Relaxed structures from a DFT study of these cases:
- the reaction aniline → NHPh* + H* (by N-H scission, opening one of the surface's Si-O bonds) on amorphous SiO2 with 4.1 OH per nm²
- the reaction OH* + aniline → NHPh* + H2O on amorphous SiO2 with 4.1 OH per nm²
- aniline adsorbed on amorphous SiO2 with 4.1 OH per nm²

They can include metastable forms and reference structures, such as a clean host or a free molecule. Learned potentials proposed many of the starting structures, and made any amorphous part.

A slab (C6H17NO59Si29), relaxed in r2SCAN+rVV10 with the first 34 atoms held:
112
Lattice="12.0481 0 0 -0.1842 12.0409 0 0 0 30" pbc="T T F"
H 6.495 8.504 6
H 1.397 2.37 6.221
H 5.891 4.253 6.189
H 11.44 11.547 6.235
O 0.269 11.591 6.618
O 0.771 2.226 6.933
O 8.161 3.645 7.092
H 10.633 4.226 7.212
Si 6.606 3.958 7.436
Si 6.571 8.685 7.449
Si 0.771 0.764 7.654
O 7.192 10.182 7.744
H 2.94 4.14 7.884
Si 9.444 3.98 8.027
O 5.941 2.668 8.148
O 7.549 7.546 8.092
O 5.076 8.57 8.086
O 2.237 0.405 8.21
O 6.488 5.182 8.481
O 9.145 0.083 8.704
O 11.695 0.874 8.784
O 9.067 5.368 8.81
O 3.884 10.753 8.875
O 9.703 2.679 8.951
Si 7.654 6.183 8.968
Si 7.948 10.878 9.001
Si 3.326 0.06 9.346
Si 10.2 1.178 9.301
Si 4.285 9.267 9.312
O 8.806 9.659 9.647
O 2.968 8.441 9.835
O 6.863 11.426 10.101
O 5.329 9.28 10.562
O 2.308 11.819 10.685
Si 3.009 4.295 9.334
O 2.998 5.89 9.47
O 4.474 1.165 9.663
Si 5.366 2.517 9.673
O 4.385 3.75 9.987
O 1.807 3.585 10.162
O 7.309 6.424 10.53
Si 2.844 7.022 10.583
O 6.523 2.625 10.832
O 10.332 1.079 10.903
Si 9.21 9.463 11.207
O 1.411 6.791 11.304
O 10.707 9.966 11.461
O 11.733 3.246 11.564
O 4.139 7.029 11.575
Si 1.301 3.307 11.681
O 8.998 7.955 11.707
Si 7.111 11.476 11.701
O 9.05 3.161 11.792
Si 10.458 2.334 11.931
Si 4.959 8.403 11.911
Si 7.612 2.435 12.024
Si 7.649 7.084 11.958
Si 2.014 0.282 12.142
O 7.933 0.855 12.083
O 8.205 10.368 12.098
O 1.963 1.914 12.227
O 0.333 11.788 12.353
O 6.41 8.011 12.488
O 1.686 4.569 12.651
O 5.861 11.273 12.707
Si 1.171 6.119 12.772
Si 11.455 10.545 12.769
O 3.962 9.253 12.852
O 7.92 6.035 13.146
O 0.293 9.308 13.302
O 2.764 11.619 13.27
O 10.722 1.778 13.416
O 11.711 6.156 13.369
O 7.178 2.769 13.564
O 1.974 7.158 13.745
O 10.369 11.167 13.824
Si 3.361 10.27 13.959
Si 1.177 8.451 14.367
H 8.005 10.334 14.42
Si 5.953 11.242 14.352
Si 10.355 0.614 14.476
Si 8.238 6.446 14.705
O 9.68 7.207 14.713
O 6.246 0.713 14.893
O 8.811 0.933 14.877
Si 7.442 1.794 14.855
Si 11.177 6.622 14.865
O 2.285 9.497 14.895
O 7.145 10.254 14.851
O 4.573 10.676 14.936
H 7.019 8.31 15.142
O 7.091 7.368 15.352
O 0.12 7.81 15.408
O 8.467 5.121 15.589
H 7.827 4.396 15.738
O 11.315 0.635 15.767
O 11.227 5.387 15.904
H 10.34 5.07 16.134
H 9.952 3.114 16.21
N 7.329 2.738 16.3
H 11.048 1.161 16.528
H 6.371 2.795 16.631
C 9.595 2.832 17.193
C 8.232 2.6 17.387
H 11.534 2.95 18.09
C 10.484 2.736 18.257
C 7.774 2.28 18.663
H 6.717 2.095 18.823
C 10.024 2.408 19.528
C 8.667 2.185 19.722
H 10.716 2.336 20.357
H 8.295 1.931 20.708

A slab (H12O60Si29), relaxed in r2SCAN+rVV10 with the first 34 atoms held:
101
Lattice="12.0481 0 0 -0.1842 12.0409 0 0 0 30" pbc="T T F"
H 6.495 8.504 6
H 1.397 2.37 6.221
H 5.891 4.253 6.189
H 11.44 11.547 6.235
O 0.269 11.591 6.618
O 0.771 2.226 6.933
O 8.161 3.645 7.092
H 10.633 4.226 7.212
Si 6.606 3.958 7.436
Si 6.571 8.685 7.449
Si 0.771 0.764 7.654
O 7.192 10.182 7.744
H 2.94 4.14 7.884
Si 9.444 3.98 8.027
O 5.941 2.668 8.148
O 7.549 7.546 8.092
O 5.076 8.57 8.086
O 2.237 0.405 8.21
O 6.488 5.182 8.481
O 9.145 0.083 8.704
O 11.695 0.874 8.784
O 9.067 5.368 8.81
O 3.884 10.753 8.875
O 9.703 2.679 8.951
Si 7.654 6.183 8.968
Si 7.948 10.878 9.001
Si 3.326 0.06 9.346
Si 10.2 1.178 9.301
Si 4.285 9.267 9.312
O 8.806 9.659 9.647
O 2.968 8.441 9.835
O 6.863 11.426 10.101
O 5.329 9.28 10.562
O 2.308 11.819 10.685
Si 3.011 4.297 9.328
O 3.002 5.892 9.463
O 4.47 1.167 9.662
Si 5.363 2.52 9.668
O 4.383 3.753 9.984
O 1.807 3.582 10.148
O 7.337 6.411 10.544
Si 2.842 7.022 10.576
O 6.525 2.643 10.81
O 10.359 1.095 10.901
Si 9.19 9.48 11.219
O 1.402 6.788 11.285
O 10.68 9.995 11.495
O 11.74 3.275 11.555
O 4.127 7.032 11.58
O 9.055 3.198 11.744
Si 1.309 3.308 11.667
O 8.999 7.969 11.732
Si 7.107 11.505 11.705
Si 10.456 2.369 11.902
Si 4.956 8.403 11.91
O 7.975 0.878 12.001
Si 7.625 2.45 11.988
Si 7.656 7.086 11.973
Si 2.009 0.283 12.138
O 8.175 10.373 12.104
O 1.958 1.914 12.218
O 0.327 11.793 12.348
O 6.404 8 12.48
O 1.708 4.567 12.636
Si 1.173 6.108 12.749
O 5.861 11.377 12.732
Si 11.454 10.559 12.793
O 3.979 9.265 12.858
O 7.928 6.08 13.208
O 11.706 6.12 13.342
O 0.275 9.308 13.322
O 2.744 11.613 13.271
O 10.696 1.838 13.402
O 7.193 2.769 13.517
O 1.961 7.152 13.727
O 10.425 11.196 13.897
Si 3.359 10.274 13.962
Si 10.321 0.673 14.448
Si 1.168 8.437 14.366
Si 5.921 11.356 14.385
O 8.735 0.804 14.734
H 8.019 10.735 14.734
Si 7.457 1.838 14.847
Si 8.16 6.551 14.76
Si 11.274 6.487 14.895
O 9.728 6.906 14.902
O 2.284 9.481 14.889
O 7.133 10.385 14.888
O 4.557 10.72 14.936
O 6.213 0.81 14.96
H 7.215 8.668 15.039
O 7.217 7.726 15.289
O 0.115 7.77 15.404
O 11.226 0.994 15.749
H 11.257 4.394 15.757
O 7.773 5.313 15.765
O 11.617 5.272 15.899
H 7.717 3.704 15.995
O 7.619 2.74 16.148
H 11.212 0.403 16.504
H 7.2 5.62 16.475

A slab (C6H19NO60Si29), relaxed in r2SCAN+rVV10 with the first 34 atoms held:
115
Lattice="12.0481 0 0 -0.1842 12.0409 0 0 0 30" pbc="T T F"
H 6.495 8.504 6
H 1.397 2.37 6.221
H 5.891 4.253 6.189
H 11.44 11.547 6.236
O 0.269 11.59 6.618
O 0.771 2.226 6.933
O 8.161 3.645 7.092
H 10.634 4.226 7.212
Si 6.606 3.958 7.436
Si 6.571 8.685 7.449
Si 0.771 0.764 7.654
O 7.192 10.182 7.744
H 2.94 4.14 7.884
Si 9.444 3.98 8.027
O 5.941 2.668 8.148
O 7.549 7.546 8.092
O 5.076 8.57 8.086
O 2.237 0.405 8.21
O 6.488 5.182 8.481
O 9.145 0.083 8.704
O 11.695 0.874 8.784
O 9.067 5.368 8.81
O 3.884 10.753 8.875
O 9.703 2.679 8.951
Si 7.654 6.183 8.968
Si 7.948 10.878 9.001
Si 3.326 0.06 9.347
Si 10.2 1.178 9.301
Si 4.285 9.267 9.312
O 8.806 9.659 9.647
O 2.968 8.441 9.835
O 6.863 11.426 10.101
O 5.329 9.28 10.562
O 2.308 11.819 10.685
Si 2.986 4.286 9.343
O 2.866 5.869 9.561
O 4.463 1.177 9.664
Si 5.357 2.529 9.667
O 4.387 3.775 9.974
O 1.816 3.493 10.141
O 7.332 6.406 10.544
Si 2.821 7.048 10.636
O 6.532 2.639 10.801
O 10.356 1.069 10.894
Si 9.207 9.468 11.218
O 11.721 3.278 11.54
O 1.428 6.945 11.457
O 10.699 9.957 11.543
O 4.151 7.026 11.58
Si 1.29 3.301 11.666
O 9.006 7.953 11.717
Si 7.115 11.493 11.701
O 9.069 3.163 11.792
Si 10.481 2.323 11.911
Si 4.974 8.4 11.902
O 7.973 0.868 12.023
Si 7.611 2.434 11.996
Si 7.656 7.088 11.969
O 8.184 10.363 12.091
Si 2.016 0.252 12.156
O 1.868 1.879 12.237
O 6.42 8.017 12.478
O 0.42 11.603 12.497
O 1.702 4.604 12.577
O 5.871 11.362 12.723
Si 1.067 6.109 12.811
O 3.988 9.261 12.828
Si 11.393 10.482 12.91
O 11.539 5.927 13.134
O 7.902 6.086 13.211
O 2.888 11.697 13.236
O 10.808 1.713 13.354
O 7.165 2.807 13.504
H 9.366 4.159 13.484
O 0.004 9.183 13.609
Si 3.421 10.315 13.91
O 10.3 11.18 13.907
O 1.637 7.065 14.013
O 9.908 4.175 14.287
Si 5.969 11.369 14.374
Si 10.329 0.667 14.481
Si 10.76 5.537 14.529
H 0.238 3.042 14.617
Si 1.096 8.49 14.593
H 8.106 10.754 14.622
O 8.773 0.973 14.777
Si 8.114 6.562 14.782
O 2.284 9.569 14.762
O 6.232 0.825 14.937
Si 7.434 1.913 14.868
O 9.724 6.727 14.936
O 7.223 10.444 14.857
O 4.621 10.69 14.918
H 2.187 1.577 15.001
H 7.308 8.771 14.983
O 7.285 7.834 15.255
C 0.985 3.314 15.355
C 2.092 2.497 15.565
O 11.267 0.722 15.788
O 7.54 5.391 15.774
N 11.794 5.349 15.868
H 7.597 3.773 16.049
H 11.654 1.56 16.068
C 0.842 4.51 16.065
O 0.451 8.188 16.052
O 7.431 2.814 16.175
H 6.788 5.7 16.288
H 11.846 6.19 16.429
C 3.072 2.848 16.483
H 0.066 8.937 16.514
H 3.935 2.213 16.636
C 1.831 4.858 16.994
C 2.928 4.036 17.195
H 1.733 5.787 17.545
H 3.681 4.326 17.919
